Relaxed structures from a DFT study of Au on Al's site in AlN (P63mc)

They can include metastable forms and reference structures, such as a clean host or a free molecule. Learned potentials proposed many of the starting structures, and made any amorphous part.

A periodic cell (Al149AuN150, charge -2), relaxed in r2SCAN:
300
Lattice="15.5355 0 0 -7.7677 13.4541 0 0 0 14.9367" pbc="T T T"
Al 3.106 1.797 0.002
Al -1.547 4.491 0.004
Al 1.555 4.483 0.002
Al 4.657 4.483 0.002
Al 7.76 4.491 0.004
Al -3.106 7.174 0
Al -0.002 7.166 0.004
Al 6.215 7.166 0.004
Al 9.319 7.174 0
Al -4.661 9.869 0
Al -6.206 12.561 0.004
Al -3.116 12.561 0.004
Au 3.107 12.557 0.208
N 0 1.794 1.904
N 3.106 1.797 1.904
N 6.213 1.794 1.904
N 9.315 1.807 1.913
N 12.433 1.807 1.913
N -1.547 4.49 1.907
N 1.555 4.483 1.904
N 4.658 4.483 1.904
N 7.76 4.49 1.907
N 10.874 4.488 1.902
N -3.107 7.175 1.903
N -0.001 7.167 1.907
N 3.106 7.175 1.904
N 6.214 7.167 1.907
N 9.32 7.175 1.903
N -4.661 9.867 1.903
N -1.557 9.865 1.902
N 1.544 9.856 1.913
N 4.668 9.856 1.913
N 7.769 9.865 1.902
N -6.207 12.561 1.907
N -3.116 12.561 1.907
N -0.014 12.555 1.913
N 6.227 12.555 1.913
N 3.106 12.557 2.422
Al 1.551 0.898 2.489
Al 4.661 0.898 2.489
Al 7.776 0.892 2.49
Al 10.874 0.921 2.529
Al 13.972 0.892 2.49
Al -0.001 3.586 2.489
Al 3.106 3.588 2.492
Al 6.213 3.586 2.489
Al 9.318 3.591 2.488
Al 12.431 3.591 2.488
Al -1.554 6.278 2.492
Al 1.554 6.28 2.489
Al 4.658 6.28 2.489
Al 7.767 6.278 2.492
Al 10.874 6.277 2.486
Al -3.107 8.97 2.486
Al -0.002 8.966 2.488
Al 3.106 8.98 2.49
Al 6.214 8.966 2.488
Al 9.32 8.97 2.486
Al 1.532 11.648 2.529
Al 4.681 11.648 2.529
Al -4.661 11.661 2.492
Al -1.558 11.662 2.488
Al 7.771 11.662 2.488
N 1.556 0.898 4.391
N 4.657 0.898 4.391
N 7.764 0.899 4.397
N 13.985 0.899 4.397
N 10.874 0.968 4.447
N 0.002 3.59 4.391
N 3.106 3.588 4.393
N 6.211 3.59 4.391
N 9.314 3.604 4.392
N 12.434 3.604 4.392
N -1.556 6.28 4.393
N 1.553 6.275 4.391
N 4.66 6.275 4.391
N 7.769 6.28 4.393
N 10.874 6.282 4.39
N -3.111 8.968 4.39
N -0.011 8.956 4.392
N 3.106 8.965 4.397
N 6.224 8.956 4.392
N 9.324 8.968 4.39
N 1.491 11.625 4.447
N 4.721 11.625 4.447
N -4.661 11.658 4.393
N -1.572 11.658 4.392
N 7.784 11.658 4.392
Al 3.106 12.557 4.841
Al 0 1.794 4.977
Al 3.106 1.794 4.98
Al 6.213 1.794 4.977
Al 9.314 1.81 4.99
Al 12.434 1.81 4.99
Al -1.552 4.489 4.979
Al 1.553 4.485 4.98
Al 4.66 4.485 4.98
Al 7.765 4.489 4.979
Al 10.874 4.487 4.976
Al -3.109 7.176 4.979
Al -0.003 7.172 4.979
Al 3.106 7.175 4.977
Al 6.216 7.172 4.979
Al 9.322 7.176 4.979
Al -4.661 9.865 4.979
Al -1.556 9.865 4.976
Al 1.542 9.852 4.99
Al 4.671 9.852 4.99
Al 7.769 9.865 4.976
Al -6.21 12.557 4.979
Al -3.112 12.557 4.979
Al -0.018 12.555 4.99
Al 6.231 12.555 4.99
N 3.106 12.557 6.819
N 0.008 1.799 6.875
N 3.106 1.795 6.88
N 6.205 1.799 6.875
N 9.308 1.805 6.885
N 12.441 1.805 6.885
N -1.551 4.488 6.879
N 1.554 4.484 6.88
N 4.659 4.484 6.88
N 7.763 4.488 6.879
N 10.874 4.489 6.876
N -3.108 7.176 6.881
N -0.002 7.171 6.879
N 3.106 7.166 6.875
N 6.215 7.171 6.879
N 9.321 7.176 6.881
N 1.55 9.85 6.885
N 4.663 9.85 6.885
N -4.661 9.866 6.881
N -1.558 9.864 6.876
N 7.771 9.864 6.876
N -6.21 12.559 6.879
N -3.113 12.559 6.879
N -0.017 12.563 6.885
N 6.23 12.563 6.885
Al 10.874 0.887 7.427
Al 1.562 11.666 7.427
Al 4.651 11.666 7.427
Al 1.553 0.897 7.47
Al 4.659 0.897 7.47
Al 7.761 0.901 7.463
Al 13.988 0.901 7.462
Al 0 3.588 7.47
Al 3.106 3.588 7.471
Al 6.213 3.588 7.47
Al 9.32 3.592 7.468
Al 12.428 3.592 7.468
Al -1.554 6.279 7.472
Al 1.553 6.278 7.47
Al 4.66 6.278 7.47
Al 7.767 6.279 7.472
Al 10.874 6.278 7.473
Al -3.107 8.97 7.473
Al -0.004 8.967 7.468
Al 3.106 8.962 7.462
Al 6.217 8.967 7.468
Al 9.32 8.97 7.473
Al -4.661 11.66 7.472
Al -1.558 11.659 7.468
Al 7.771 11.659 7.468
N 7.758 0.902 9.349
N 10.874 0.899 9.332
N 13.991 0.902 9.349
N 3.106 8.959 9.349
N 1.551 11.659 9.332
N 4.661 11.659 9.332
N 1.554 0.897 9.368
N 4.658 0.897 9.368
N 0 3.589 9.368
N 3.106 3.588 9.37
N 6.213 3.589 9.368
N 9.321 3.597 9.361
N 12.427 3.597 9.361
N -1.555 6.279 9.37
N 1.552 6.277 9.368
N 4.661 6.277 9.368
N 7.768 6.279 9.37
N 10.874 6.28 9.372
N -3.109 8.969 9.372
N -0.009 8.965 9.361
N 6.222 8.965 9.361
N 9.321 8.969 9.372
N -4.661 11.66 9.37
N -1.562 11.655 9.361
N 7.775 11.655 9.361
Al 9.319 1.792 9.934
Al 12.429 1.792 9.934
Al 1.555 9.866 9.934
Al 4.658 9.866 9.934
Al 0 12.559 9.934
Al 3.106 12.557 9.934
Al 6.212 12.559 9.934
Al -0.002 1.793 9.96
Al 3.106 1.793 9.962
Al 6.215 1.793 9.96
Al -1.556 4.484 9.963
Al 1.552 4.485 9.962
Al 4.661 4.485 9.962
Al 7.769 4.484 9.963
Al 10.874 4.482 9.965
Al -3.107 7.175 9.965
Al -0.001 7.178 9.963
Al 3.106 7.178 9.96
Al 6.214 7.178 9.963
Al 9.32 7.175 9.965
Al -4.661 9.867 9.965
Al -1.552 9.868 9.965
Al 7.764 9.868 9.965
Al -6.217 12.556 9.963
Al -3.106 12.556 9.963
N 9.303 1.8 11.813
N 12.445 1.8 11.813
N 1.557 9.848 11.813
N 4.656 9.848 11.813
N -0.015 12.57 11.813
N 3.106 12.557 11.818
N 6.227 12.57 11.813
N 0.005 1.797 11.856
N 3.106 1.795 11.859
N 6.208 1.797 11.856
N -1.553 4.486 11.858
N 1.553 4.484 11.859
N 4.659 4.484 11.859
N 7.766 4.486 11.858
N 10.874 4.481 11.863
N -3.108 7.176 11.863
N -0.001 7.174 11.858
N 3.106 7.169 11.856
N 6.214 7.174 11.858
N 9.321 7.176 11.863
N -4.661 9.866 11.863
N -1.551 9.868 11.863
N 7.764 9.868 11.863
N -6.213 12.558 11.858
N -3.109 12.558 11.858
Al 7.775 0.893 12.438
Al 10.874 0.905 12.429
Al 13.974 0.893 12.438
Al 3.106 3.588 12.449
Al 3.106 8.978 12.438
Al 1.546 11.656 12.429
Al 4.667 11.656 12.429
Al 1.551 0.896 12.451
Al 4.662 0.896 12.451
Al -0.002 3.587 12.451
Al 6.215 3.587 12.451
Al 9.32 3.572 12.459
Al 12.428 3.572 12.459
Al -1.552 6.277 12.453
Al 1.553 6.281 12.451
Al 4.66 6.281 12.451
Al 7.765 6.277 12.453
Al 10.874 6.273 12.455
Al -3.103 8.972 12.455
Al 0.013 8.977 12.459
Al 6.199 8.977 12.459
Al 9.316 8.972 12.455
Al -4.661 11.663 12.453
Al -1.541 11.669 12.459
Al 7.754 11.669 12.459
N 10.874 1.187 14.222
N 1.302 11.515 14.222
N 4.911 11.515 14.222
N 7.757 0.903 14.339
N 13.991 0.903 14.339
N 3.106 3.588 14.349
N 3.106 8.958 14.339
N 1.559 0.903 14.351
N 4.654 0.903 14.351
N 0.007 3.59 14.351
N 6.206 3.59 14.351
N 9.292 3.619 14.354
N 12.456 3.619 14.354
N -1.553 6.278 14.351
N 1.555 6.271 14.351
N 4.658 6.271 14.351
N 7.765 6.278 14.351
N 10.874 6.28 14.353
N -0.014 8.929 14.354
N 6.227 8.929 14.354
N -3.109 8.969 14.353
N 9.322 8.969 14.353
N -4.661 11.662 14.351
N -1.596 11.669 14.354
N 7.808 11.669 14.354
Al -0.006 1.791 14.935
Al 6.218 1.791 14.935
Al 9.328 1.793 14.935
Al 12.42 1.793 14.935
Al 10.874 4.471 14.93
Al 3.106 7.181 14.935
Al -1.542 9.873 14.93
Al 1.55 9.873 14.935
Al 4.663 9.873 14.935
Al 7.755 9.873 14.93
Al 0.004 12.551 14.935
Al 6.209 12.551 14.935
